Computed properties of LaCoSn4 (Cmcm)

LaCoSn4 was derived from LaCoIn4 (Cmcm; itself a constructed crystal) by replacing In by Sn.

How was it computed?
Structure relaxed by r2SCAN in the program VASP. Also run on that structure: LDA (VASP). Relaxed separately: PBEsol (GPAW) and SG4 (VASP).

Computing times, on virtual CPUs of a shared Intel Xeon server
Method | k-points | One run
r2SCAN (VASP) | 7×4×7 | not given
r2SCAN (GPAW) | 7×4×7 | 39 min on 8 CPUs
PBEsol (GPAW) | 7×4×7 | 9.2 min on 8 CPUs
LDA (VASP) | 7×4×7 | not given
SG4 (VASP) | 7×4×7 | not given
One run is the wall time to compute the 12-atom cell from scratch, at fixed geometry with those k-points, plus any analysis of its bands, orbitals and charges, which differs between methods.

The properties listed below are for a state with no moment on Co. SG4 is a GGA for solids, built on the semiclassical atom's expansion to fourth order. The density of states is a broadened average over interpolated bands, and can be 20% or more from the value at the Fermi level itself.

Where are the atoms?
Orthorhombic, Cmcm (No. 63), with a = 4.432 Å, b = 18.266 Å, c = 7.007 Å
Co 4c (0, 0.2893, 1/4)
Sn 4a (0, 0, 0), 4c (0, 0.4257, 1/4), 8f (0, 0.1943, 0.537)
La 4c (0, 0.6125, 1/4)

What does the calculation predict?
Formation energy (eV/atom): r2SCAN gives −0.324, PBEsol gives −0.445
Volume per atom (Å³): r2SCAN gives 23.64, PBEsol gives 22.83, SG4 gives 22.75
Density of states within 0.4 eV of E_F (states/eV per atom): r2SCAN gives 0.58, PBEsol gives 0.60, LDA gives 0.63, SG4 gives 0.60

It has no band gap in r2SCAN, and the states at the Fermi level are mainly Co d and Sn p. r2SCAN-L in the program VASP has no result, as it failed a test of convergence. The machine-learned potential SevenNet-l3i5 has no result, as it relaxes the crystal to another structure.